Relaxed structures: amorphous SiO2/HfO2 with an oxide layer of 50% Na and 50% W

Each slab has the added oxide between SiO2 below and HfO2 above. Learned potentials melted, quenched and relaxed it. DFT then relaxed only its middle, for up to 12 steps.

A slab (Hf24Na4O110Si24W4), relaxed in r2SCAN:
166
Lattice="10.5 0 0 0 10.5 0 0 0 29" pbc="T T F"
O 7.79 6.24 5.027
O 10.41 6.859 5.018
O 4.939 6.402 5.079
O 6.233 4.165 5.252
O 9.533 4.225 5.358
O 2.525 7.428 5.402
O 0.733 9.463 5.389
O 2.498 0.951 5.567
O 7.831 2.153 5.649
Si 6.339 5.727 5.582
Si 9.263 5.832 5.61
O 10.414 1.648 5.674
Si 0.988 7.881 5.738
O 5.089 1.95 5.811
Si 1.001 0.464 6.015
Si 6.422 2.822 6.12
Si 9.294 2.764 6.083
Si 3.802 6.824 6.194
Si 3.625 1.691 6.479
O 2.949 3.075 6.966
O 3.467 5.588 7.228
O 6.349 5.993 7.189
O 9.305 6.053 7.234
O 4.55 7.909 7.159
O 0.857 7.606 7.34
O 0.977 0.293 7.621
O 1.061 4.887 7.577
O 3.947 0.714 7.712
O 9.174 3.035 7.707
O 6.599 3.22 7.707
O 7.126 8.416 7.664
Si 2.572 4.368 7.84
Si 5.906 7.375 7.894
Si 0.24 6.236 7.97
O 9.079 9.995 8.353
O 6.504 0.295 8.457
Si 7.905 3.385 8.684
Si 7.565 9.588 8.683
Si 0.077 10.387 8.904
Si 4.948 0.534 8.97
O 2.805 3.898 9.342
O 5.839 7.084 9.432
O 7.941 4.747 9.574
O 0.186 6.28 9.569
O 0.719 9.15 9.748
O 4.722 1.943 9.81
O 7.936 2.215 9.802
O 4.497 9.69 9.811
O 0.123 1.13 9.963
O 5.082 4.584 10.188
Si 4.035 3.349 10.252
O 7.426 9.326 10.32
Si 5.322 6.125 10.608
O 3.966 6.98 10.943
Si 4.104 8.633 11.019
Si 7.842 5.045 11.201
Si 0.216 6.067 11.178
Si 1.1 8.96 11.325
Si 7.811 2.141 11.4
Si 0.111 1.173 11.596
O 1.24 4.89 11.606
O 6.634 6.064 11.561
O 2.691 9.139 11.562
O 6.689 1.033 11.742
O 3.392 3.261 11.717
O 9.229 5.689 11.666
O 0.647 7.494 11.815
O 7.5 3.63 11.954
O 9.137 1.565 12.097
O 5.347 8.711 12.068
O 1.101 2.269 12.204
W 6.907 9.71 12.187
O 0.441 10.188 12.155
Si 1.937 3.632 12.356
O 8.321 8.975 12.807
O 4.945 5.021 13.722
O 2.231 3.995 13.907
O 6.32 10.226 13.927
O 9.559 4.202 14.071
O 2.975 6.838 14.613
Na 6.732 3.556 14.707
W 3.504 5.178 14.676
O 7.792 1.553 15.397
O 5.166 1.751 15.51
W 6.232 0.359 15.667
O 0.023 2.29 15.759
W 9.804 4.011 15.77
Hf 9.522 0.527 16.035
Na 1.304 7.616 15.959
Na 2.755 1.597 16.147
O 0.553 5.189 16.19
O 0.637 9.86 16.224
O 3.986 4.723 16.325
O 4.928 9.725 16.294
O 8.142 4.609 16.362
O 7.888 9.782 16.358
O 6.208 0.51 17.988
O 9.569 0.676 17.952
O 2.764 0.361 18.06
O 2.884 2.954 18.07
O 6.232 3.085 18.146
O 9.582 3.42 18.13
O 2.607 8.374 18.091
O 9.677 8.573 18.229
Hf 4.458 4.191 18.337
Na 1.228 4.404 18.325
O 6.271 8.467 18.268
Hf 0.997 9.773 18.284
Hf 7.775 4.384 18.415
Hf 4.455 9.677 18.374
O 6 5.585 18.511
Hf 7.901 9.758 18.482
O 3.461 5.587 19.262
O 0.798 6.214 19.317
O 8.224 6.065 19.425
O 0.875 0.728 19.686
Hf 2.678 1.801 19.675
Hf 6.205 1.755 19.704
Hf 9.76 2.067 19.656
Hf 2.521 7.198 19.729
Hf 6.321 7.156 19.695
Hf 9.764 7.298 19.766
O 4.487 0.579 19.887
O 7.984 0.726 19.894
O 4.455 8.254 20.069
O 0.972 3.139 20.22
O 4.506 3.162 20.157
O 7.911 3.267 20.168
O 7.911 8.494 20.205
O 0.944 8.63 20.199
O 2.698 2.05 21.835
O 6.196 2.049 21.835
O 9.697 2.049 21.837
O 2.695 7.299 21.837
O 6.197 7.299 21.839
O 9.697 7.299 21.839
O 2.7 4.575 22.029
O 6.197 4.574 22.032
O 9.698 4.572 22.035
O 2.698 9.824 22.031
O 6.2 9.824 22.031
O 9.697 9.823 22.036
Hf 0.949 3.461 22.319
Hf 4.448 3.46 22.32
Hf 7.946 3.461 22.32
Hf 0.948 8.71 22.323
Hf 4.447 8.711 22.32
Hf 7.947 8.71 22.325
Hf 2.699 0.797 23.418
Hf 6.198 0.795 23.419
Hf 9.697 0.795 23.42
Hf 2.699 6.044 23.419
Hf 6.197 6.045 23.421
Hf 9.699 6.045 23.421
O 0.948 2.087 23.789
O 4.447 2.088 23.792
O 7.944 2.087 23.791
O 0.951 4.895 23.844
O 4.448 4.897 23.848
O 7.946 4.898 23.845
O 0.948 7.335 23.793
O 4.444 7.338 23.79
O 7.947 7.337 23.796
O 0.948 10.147 23.846
O 4.449 10.148 23.845
O 7.947 10.148 23.85

A slab (Hf24Na4O110Si24W4), relaxed in r2SCAN:
166
Lattice="10.5 0 0 0 10.5 0 0 0 29" pbc="T T F"
O 7.074 5.351 5.093
O 8.519 3.264 5.163
O 4.987 6.878 5.252
O 9.658 9.838 5.284
O 0.181 1.954 5.432
O 0.359 4.674 5.444
O 5.812 2.971 5.531
O 2.232 6.563 5.522
O 10.15 7.222 5.455
O 7.643 7.976 5.533
O 3.707 4.437 5.567
Si 6.57 6.749 5.743
Si 7.146 3.866 5.761
Si 9.993 3.36 5.855
Si 3.713 6.039 5.915
Si 0.732 6.16 6.024
Si 9.18 8.419 5.96
Si 0.029 0.477 6.083
O 3.584 1.677 6.175
Si 4.358 3.107 6.264
O 1.559 10.446 6.292
Si 2.772 0.63 7.134
O 6.54 6.491 7.331
O 7.267 3.893 7.386
O 9.779 0.637 7.528
O 9.819 3.483 7.466
O 3.912 6.239 7.519
O 9.44 8.628 7.579
O 0.684 6.24 7.654
O 3.672 9.899 7.736
O 4.418 3.445 7.835
Si 8.556 4.02 8.341
Si 5.299 6.483 8.343
O 2.139 1.494 8.362
Si 9.726 9.904 8.604
O 8.817 5.601 8.664
O 5.154 7.979 8.79
Si 10.305 6.18 9.033
Si 4.502 9.368 9.096
O 0.714 9.865 9.262
Si 4.528 3.803 9.387
O 5.229 5.269 9.42
O 8.296 3.301 9.745
O 8.511 10.009 9.665
Si 2.078 2.162 9.821
O 5.798 10.087 9.844
O 3.002 3.481 9.924
O 0.568 5.077 9.93
O 10.263 7.462 10.095
O 3.252 9.105 10.117
O 5.385 2.78 10.293
O 0.603 2.563 10.366
O 7.223 7.784 10.415
Si 1.877 9.897 10.382
Si 7.2 9.402 10.477
O 2.366 0.884 10.804
Si 0.411 4.004 11.095
Si 8.022 3.882 11.26
O 7.275 5.286 11.256
Si 6.57 6.738 11.579
O 5.029 6.849 11.647
Si 0.212 7.852 11.635
O 1.21 9.18 11.668
Si 5.588 2.664 11.914
O 9.516 4.028 11.893
O 7.198 2.746 12.058
O 7.43 9.74 12.077
O 1.575 4.155 12.223
O 1.144 6.673 12.202
Na 3.588 8.171 12.424
Na 0.444 0.895 12.75
O 4.912 1.388 12.69
O 4.708 3.775 12.727
O 9.591 8.354 12.672
O 7.313 7.221 12.964
Si 8.03 8.636 13.169
W 1.745 5.448 13.584
O 2.34 1.549 13.696
W 3.808 2.445 13.917
O 2.852 6.801 14.135
O 7.184 4.146 14.442
O 0.188 5.527 14.409
O 2.841 4.23 14.469
O 10.135 1.61 14.665
O 7.974 9.079 14.719
O 5.705 6.429 14.97
O 4.487 2.002 15.419
W 6.796 5.225 15.685
Hf 3.799 6.209 15.932
O 8.323 6.235 15.911
Hf 10.295 6.53 16.229
W 10.004 2.024 16.336
O 5.104 4.471 16.367
O 1.756 6.008 16.467
O 0.897 3.241 16.567
O 4.249 7.983 16.568
O 8.737 3.333 16.663
O 10.134 8.425 16.653
Hf 8.226 9.228 16.72
O 8.701 0.597 16.762
Na 1.559 9.611 17.377
O 0.4 0.983 17.681
O 3.498 0.291 17.845
O 6.531 10.012 17.841
O 10.213 5.535 17.92
O 6.945 5.06 17.953
O 3.565 5.566 17.959
Hf 1.597 4.501 18.091
Hf 4.614 9.188 18.101
Hf 4.986 4.048 18.369
O 8.002 7.825 18.368
Hf 8.848 4.106 18.598
O 3.103 3.153 18.685
O 2.787 8.359 18.911
O 5.533 2.276 19.018
O 0.177 3.297 19.156
O 8.313 2.326 19.272
Hf 6.931 0.809 19.41
O 5.285 7.726 19.383
Hf 3.473 1.319 19.477
Hf 6.965 6.617 19.462
Hf 10.307 1.334 19.573
Na 10.258 7.289 19.578
Hf 3.437 6.727 19.651
O 1.79 5.511 19.919
O 1.649 0.516 20.034
O 5.185 5.235 20.004
O 5.07 10.495 20.034
O 8.751 10.483 20.014
O 8.522 5.406 20.077
O 3.414 1.348 21.689
O 6.919 1.345 21.688
O 10.416 1.347 21.692
O 3.413 6.599 21.69
O 6.918 6.595 21.686
O 10.419 6.596 21.686
O 3.417 4.069 21.885
O 6.917 4.067 21.879
O 10.418 4.068 21.887
O 3.416 9.32 21.887
O 6.918 9.317 21.882
O 10.416 9.319 21.882
Hf 1.667 5.184 22.174
Hf 5.167 5.183 22.17
Hf 8.668 5.182 22.168
Hf 1.665 10.434 22.174
Hf 5.168 10.432 22.171
Hf 8.667 10.434 22.173
Hf 3.417 2.596 23.274
Hf 6.917 2.597 23.271
Hf 10.416 2.596 23.278
Hf 3.416 7.847 23.276
Hf 6.917 7.845 23.271
Hf 10.416 7.846 23.272
O 1.666 1.302 23.649
O 5.166 1.3 23.643
O 8.667 1.302 23.648
O 5.169 6.549 23.644
O 1.664 6.551 23.649
O 8.668 6.551 23.642
O 1.667 3.744 23.701
O 5.168 3.742 23.697
O 8.663 3.744 23.699
O 1.664 8.994 23.7
O 5.168 8.991 23.698
O 8.665 8.993 23.699

A slab (Hf24Na4O110Si24W4), relaxed in r2SCAN:
166
Lattice="10.5 0 0 0 10.5 0 0 0 29" pbc="T T F"
O 1.726 0.815 5.171
O 8.563 4.352 5.224
O 8.873 7.211 5.304
O 9.904 9.843 5.292
O 4.494 1.259 5.37
O 7.326 1.817 5.495
O 9.898 2.016 5.529
O 2.766 3.223 5.552
Si 0.227 0.651 5.833
O 5.592 3.574 5.776
O 6.58 5.995 5.833
Si 2.967 1.622 5.863
Si 8.563 2.838 5.91
Si 8.208 5.837 5.88
Si 5.797 2.002 6.037
O 1.761 5.754 6.057
Si 9.53 8.482 6.12
Si 2.728 4.519 6.506
Si 5.654 4.928 6.641
O 0.451 7.987 6.673
O 4.114 5.325 6.767
Si 1.43 6.865 7.208
O 8.553 8.902 7.333
O 0.432 0.506 7.449
O 2.876 1.287 7.457
O 8.455 3.114 7.524
O 8.64 5.703 7.451
O 5.712 1.647 7.608
O 2.737 7.598 7.838
O 2.188 3.916 7.921
O 6.353 4.644 8.088
Si 7.969 4.474 8.298
Si 1.719 0.686 8.432
O 0.811 6.047 8.46
Si 8.082 9.222 8.83
O 6.681 10.021 8.751
O 2.375 9.874 9.009
Si 6.088 1.044 9.063
Si 1.527 4.764 9.18
Si 2.657 8.343 9.262
O 7.72 7.755 9.474
O 1.521 1.564 9.764
O 8.446 4.392 9.781
O 9.164 9.938 9.797
O 7.053 2.115 9.879
O 4.103 8.105 9.931
O 4.788 0.869 10.028
O 0.526 3.833 10.095
O 1.337 7.902 10.112
O 2.603 5.356 10.274
Si 0.692 2.389 10.854
Si 7.616 7.157 10.981
W 7.167 3.666 11.053
O 9.951 1.405 11.279
O 7.124 5.665 11.338
Si 9.503 10.334 11.337
O 9.283 7.229 11.368
Si 0.348 7.768 11.386
Si 4.684 8.191 11.444
Si 4.626 0.723 11.645
O 5.517 3.712 11.575
O 6.301 8.025 11.569
Si 2.654 5.853 11.834
O 0.184 9.329 11.883
O 4.212 9.663 11.983
O 3.574 1.798 12.233
O 1.21 6.603 12.21
O 3.887 6.909 12.15
O 6.065 1.015 12.309
O 1.242 2.705 12.369
O 8.241 3.322 12.369
O 8.28 10.184 12.364
O 2.995 4.54 12.745
Na 9.482 5.348 12.893
Si 2.741 2.924 13.077
Si 7.064 0.245 13.331
Na 5.331 5.276 13.29
Na 9.705 2.108 13.62
O 8.023 6.821 13.78
O 6.214 9.646 14.129
O 7.742 1.27 14.362
O 6.742 4.04 14.626
O 2.842 2.685 14.651
O 0.208 5.902 14.69
O 5.681 6.383 15.306
W 7.418 6.832 15.4
O 9.035 2.867 15.643
W 7.256 2.77 15.674
O 2.889 5.756 15.654
O 5.688 1.67 15.827
Hf 5.415 10.034 15.939
W 1.233 6.337 16.009
O 7.702 8.466 16.136
O 4.251 8.439 16.226
O 1.285 8.104 16.256
O 8.315 5.683 16.41
O 3.629 0.347 16.508
Na 0.214 1.87 16.688
Hf 3.58 2.442 16.659
O 4.68 4.099 17.041
Hf 4.447 6.116 17.019
O 7.11 3.428 17.475
O 0.558 5.614 17.523
Hf 2.773 9.176 17.476
O 1.253 0.004 17.626
O 1.986 3.087 17.552
O 6.409 10.21 17.663
O 6.025 7.228 17.936
O 3.117 7.186 18.178
Hf 7.805 8.647 18.247
O 9.72 3.159 18.309
Hf 8.624 4.845 18.355
O 9.123 7.173 18.54
O 4.476 1.94 18.602
O 9.056 10.063 18.755
Hf 5.669 3.642 19.056
O 4.043 9.365 19.141
Hf 0.882 3.601 19.242
O 4.656 5.449 19.159
Hf 0.36 0.004 19.347
Hf 5.516 0.366 19.353
Hf 0.492 6.78 19.38
Hf 4.864 7.443 19.556
O 7.165 4.925 19.698
O 1.28 8.727 19.71
O 9.897 5.159 19.827
O 1.347 1.738 19.879
O 6.718 1.873 19.874
O 1.848 5.338 19.878
O 6.605 8.809 19.886
O 0.385 0.036 21.476
O 5.634 0.037 21.482
O 0.388 3.536 21.475
O 5.638 3.536 21.481
O 0.386 7.037 21.476
O 5.635 7.038 21.481
O 2.913 0.037 21.675
O 8.163 0.038 21.678
O 2.917 3.537 21.674
O 8.165 3.537 21.678
O 2.914 7.036 21.675
O 8.163 7.04 21.679
Hf 1.802 1.787 21.959
Hf 7.052 1.788 21.966
Hf 1.804 5.285 21.959
Hf 7.053 5.288 21.965
Hf 1.801 8.786 21.959
Hf 7.05 8.788 21.968
Hf 4.385 0.036 23.066
Hf 9.639 0.036 23.062
Hf 4.388 3.535 23.065
Hf 9.64 3.537 23.063
Hf 4.386 7.035 23.065
Hf 9.639 7.037 23.062
O 0.434 1.788 23.43
O 5.683 1.786 23.438
O 0.435 5.285 23.43
O 5.683 5.286 23.435
O 0.434 8.787 23.433
O 5.682 8.787 23.44
O 3.241 1.788 23.488
O 8.493 1.788 23.491
O 3.242 5.287 23.489
O 8.495 5.289 23.49
O 3.241 8.787 23.487
O 8.494 8.789 23.491

A slab (Hf24Na4O110Si24W4), relaxed in r2SCAN:
166
Lattice="10.5 0 0 0 10.5 0 0 0 29" pbc="T T F"
O 9.453 1.031 5.078
O 2.692 1.472 5.091
O 0.976 9.902 5.07
O 3.265 4.152 5.313
O 4.354 6.725 5.336
O 9.105 8.671 5.277
O 3.424 9.337 5.263
O 8.498 3.562 5.46
Si 9.963 10.041 5.59
O 0.69 3.065 5.709
O 5.934 4.643 5.748
Si 2.359 10.477 5.685
Si 2.338 2.895 5.841
O 8.193 6.123 5.804
Si 9.647 2.476 5.873
Si 4.397 5.188 5.951
Si 4.208 8.184 6.083
Si 7.524 4.675 6.188
Si 8.807 7.499 6.41
O 5.645 8.907 6.362
O 9.979 10.101 7.212
O 2.252 0.192 7.317
O 10.143 7.243 7.273
O 9.347 2.107 7.436
O 2.799 2.696 7.397
O 3.351 7.867 7.436
O 3.961 5.355 7.52
O 7.769 8.031 7.517
Si 6.704 9.219 7.547
O 7.481 0.161 7.564
O 7.533 4.379 7.775
Si 9.003 0.622 7.993
Si 2.952 1.328 8.262
Si 3.072 6.487 8.272
O 1.5 6.109 8.405
O 4.458 0.77 8.526
Si 0.209 7.037 8.765
O 5.914 9.065 8.926
Si 7.632 4.043 9.336
O 9.35 0.546 9.552
O 0.718 8.36 9.585
Si 4.985 10.182 9.611
O 7.052 2.55 9.688
O 9.206 3.855 9.732
O 2.377 1.696 9.753
O 9.553 6.437 9.756
O 3.494 6.75 9.798
O 4.18 3.664 10.149
O 6.723 5.18 10.083
O 3.788 9.39 10.304
O 1.393 4.009 10.492
Si 2.701 3.055 10.622
O 5.864 0.406 10.718
Si 10.328 3.764 10.905
Si 3.716 7.896 10.925
Si 6.82 1.639 11.008
Si 9.681 0.804 11.127
Si 0.758 8.578 11.208
O 10.379 2.231 11.449
Si 6.237 6.094 11.395
Si 9.288 6.399 11.399
O 5.22 7.392 11.41
O 0.217 10.103 11.566
O 8.152 1.017 11.72
Si 4.773 3.594 11.715
O 2.261 8.126 11.737
O 9.859 4.953 11.915
O 7.732 6.588 11.854
O 10.196 7.609 11.963
O 6.005 2.571 12.068
O 3.3 2.972 12.19
O 5.336 5.013 12.247
O 4.464 9.032 13.643
Na 7.416 1.288 13.994
Na 2.131 9.545 14.001
O 9.575 0.756 14.261
O 1.806 1.388 14.595
O 10.286 3.399 14.904
O 5.954 0.055 15.252
W 0.195 1.661 15.256
W 4.92 8.98 15.349
O 0.259 6.968 15.401
Na 3.932 1.918 15.48
O 5.704 7.351 15.523
O 8.363 8.07 15.499
O 8.022 5.059 15.796
O 0.58 9.604 15.768
Hf 10.015 5.135 15.985
O 3.228 8.891 15.955
O 7.468 2.093 16.078
O 1.59 4.829 16.37
W 9.952 8.316 16.367
Hf 7.213 6.756 16.789
Hf 6.982 0.39 17.147
O 0.168 1.473 17.069
O 3.323 0.713 17.195
O 3.62 3.239 17.286
O 5.568 9.369 17.329
Hf 7.584 3.503 17.442
O 8.632 9.645 17.353
O 9.268 6.647 17.471
O 6.297 5.159 17.647
Hf 2.088 9.739 17.599
O 9.549 4.123 17.693
W 2.458 4.499 17.893
O 5.762 1.803 18.108
O 0.254 8.617 18.114
O 3.777 5.63 18.271
O 8.326 1.783 18.534
O 7.023 7.653 18.652
O 3.276 8.725 18.713
Hf 3.451 1.726 18.866
O 1.229 5.671 18.913
O 1.769 3.096 18.977
O 1.704 0.576 19.151
Hf 10.449 1.738 19.217
Hf 5.225 8.859 19.316
Hf 8.724 8.906 19.26
Hf 9.931 5.335 19.39
O 7.025 10.191 19.417
Hf 5.42 5.154 19.518
O 7.052 3.769 19.557
Hf 6.661 1.749 19.864
O 9.635 0.052 20.044
O 4.557 0.31 20.005
O 4.417 3.451 20.003
Na 1.705 7.732 19.999
O 9.802 3.469 20.123
O 4.778 7.022 20.116
O 9.428 7.14 20.092
O 0.464 1.812 21.693
O 5.715 1.811 21.695
O 0.464 5.306 21.691
O 5.713 5.308 21.696
O 0.462 8.811 21.689
O 5.711 8.809 21.694
O 3.186 1.807 21.883
O 8.436 1.814 21.89
O 3.185 5.303 21.888
O 8.434 5.31 21.887
O 3.184 8.805 21.885
O 8.434 8.811 21.889
Hf 4.301 0.057 22.176
Hf 9.55 0.062 22.175
Hf 4.303 3.556 22.176
Hf 9.553 3.562 22.177
Hf 4.299 7.055 22.177
Hf 9.548 7.059 22.173
Hf 1.718 1.805 23.277
Hf 6.966 1.811 23.28
Hf 1.715 5.303 23.277
Hf 6.966 5.308 23.28
Hf 1.712 8.805 23.274
Hf 6.963 8.809 23.279
O 0.42 0.057 23.648
O 0.418 7.06 23.644
O 2.862 0.056 23.698
O 5.669 0.059 23.651
O 8.111 0.061 23.701
O 0.423 3.56 23.653
O 2.865 3.552 23.702
O 5.672 3.559 23.653
O 8.115 3.562 23.706
O 2.859 7.054 23.701
O 5.668 7.062 23.651
O 8.111 7.058 23.702

A slab (Hf24Na4O110Si24W4), relaxed in r2SCAN:
166
Lattice="10.5 0 0 0 10.5 0 0 0 29" pbc="T T F"
O 9.097 1.572 5.029
O 8.231 4.339 5.117
O 7.171 6.848 5.119
O 8.261 9.441 5.174
O 0.413 10.182 5.418
Si 9.341 0.075 5.68
Si 8.939 3.014 5.821
O 5.529 4.785 5.789
Si 7.1 5.345 5.799
Si 7.196 8.347 5.807
O 5.653 8.899 5.824
O 3.192 10.084 5.77
O 5.599 0.946 6.003
O 2.897 3.779 6.242
O 10.487 3.394 6.332
Si 4.717 10.113 6.39
Si 1.708 10.411 6.402
O 1.726 1.472 6.84
O 7.702 2.66 6.844
Si 4.393 4.19 6.848
Si 1.526 3.075 6.906
Si 6.295 1.896 7.141
O 9.164 0.213 7.298
O 7.702 8.119 7.336
O 7.541 5.536 7.359
O 5.116 2.912 7.543
O 1.435 9.415 7.658
O 4.487 10.1 7.999
O 4.138 5.215 8.081
O 6.744 0.899 8.333
Si 7.386 6.855 8.303
O 1.603 3.578 8.439
Si 8.28 0.438 8.618
O 5.848 6.997 8.802
Si 1.53 9.306 9.248
O 8.963 1.681 9.379
Si 4.963 5.759 9.379
O 8.398 6.723 9.542
O 8.156 9.686 9.62
Si 4.374 10.057 9.602
O 3.035 9.164 9.827
O 0.808 0.12 9.887
O 0.749 8.03 9.862
Si 1.217 3.811 9.98
O 5.922 4.613 10.073
O 4.062 1.031 10.222
O 10.158 3.684 10.375
O 5.623 9.423 10.365
O 1.698 5.247 10.51
O 4.018 6.349 10.544
Si 9.189 2.439 10.764
O 2.056 2.7 10.753
Si 7.148 9.603 10.933
Si 8.372 6.858 11.16
O 7.786 3.047 11.338
Si 3.112 1.675 11.356
Si 6.773 4.329 11.448
Si 0.642 0.294 11.499
Si 2.772 5.944 11.492
Si 0.608 7.853 11.474
O 7.572 8.171 11.625
O 10.034 1.445 11.785
O 7.66 5.598 11.819
O 9.868 6.891 11.768
O 7.38 0.23 11.98
O 2.165 0.534 12.041
O 1.999 7.261 12.088
O 0.25 9.328 12.133
O 3.969 2.433 12.453
O 5.802 4.085 12.714
O 3.278 4.999 12.701
Na 6.579 1.797 13.185
Si 4.271 3.819 13.246
Na 8.517 9.579 13.564
Na 3.12 9.685 13.852
O 4.88 0.659 14.3
O 1.559 0.971 14.584
O 4.184 3.591 14.821
O 9.265 4.531 14.768
O 5.266 8.67 14.988
O 7.259 2.776 15.205
O 0.966 6.182 15.437
O 9.799 9.783 15.465
O 1.661 9.062 15.62
O 7.395 10.266 15.58
W 5.604 10.428 15.718
O 9.988 1.935 15.807
W 0.667 0.41 15.941
O 5.789 5.506 15.919
W 8.866 3.413 15.984
Na 1.773 4.039 15.983
Hf 5.668 3.568 16.304
O 3.317 7.046 16.3
W 1.558 7.445 16.447
Hf 5.346 7.311 16.492
O 5.351 1.415 16.882
Hf 8.614 9.328 17.138
O 4.873 9.529 17.247
O 1.837 0.59 17.332
O 10.06 4.06 17.302
O 7.235 7.833 17.252
O 10.275 7.919 17.277
O 7.523 3.868 17.354
O 9.881 0.219 18.035
O 7.305 0.146 18.252
O 2.029 3.71 18.302
O 5.116 3.748 18.277
O 1.829 7.09 18.351
O 5.054 7.102 18.503
Hf 5.21 0.154 18.945
Hf 0.178 3.707 19.144
O 8.715 6.123 19.061
Hf 10.295 7.318 19.243
Hf 7.053 3.701 19.325
Hf 7.074 7.302 19.296
O 8.732 8.744 19.338
Hf 1.976 0.219 19.365
O 3.641 1.476 19.422
O 8.859 2.609 19.422
O 3.525 9.4 19.45
Hf 3.527 3.591 19.505
Hf 8.637 0.565 19.583
Hf 3.409 7.288 19.609
O 0.854 1.896 19.937
O 6.269 1.914 19.919
O 0.578 5.483 19.97
O 6.385 5.456 19.995
O 0.859 9.056 19.955
O 6.102 9.065 19.976
O 3.62 5.441 20.122
O 2.232 0.244 21.54
O 7.484 0.252 21.546
O 2.234 3.748 21.541
O 7.484 3.742 21.546
O 2.234 7.246 21.545
O 7.483 7.246 21.545
O 4.956 0.248 21.735
O 10.205 0.246 21.735
O 4.956 3.745 21.739
O 10.207 3.748 21.737
O 4.957 7.246 21.74
O 10.205 7.247 21.739
Hf 0.821 1.997 22.021
Hf 6.074 1.997 22.032
Hf 0.822 5.498 22.027
Hf 6.071 5.495 22.029
Hf 0.821 8.997 22.025
Hf 6.071 8.998 22.027
Hf 3.484 0.245 23.125
Hf 8.737 0.246 23.13
Hf 3.484 3.744 23.128
Hf 8.737 3.745 23.13
Hf 3.486 7.245 23.129
Hf 8.736 7.246 23.129
O 2.191 1.997 23.495
O 7.441 1.999 23.509
O 2.191 5.497 23.502
O 7.441 5.498 23.502
O 2.191 9 23.5
O 7.441 9 23.5
O 4.632 1.994 23.554
O 9.885 1.995 23.55
O 4.632 5.495 23.553
O 9.883 5.496 23.553
O 4.631 8.996 23.551
O 9.883 8.997 23.553
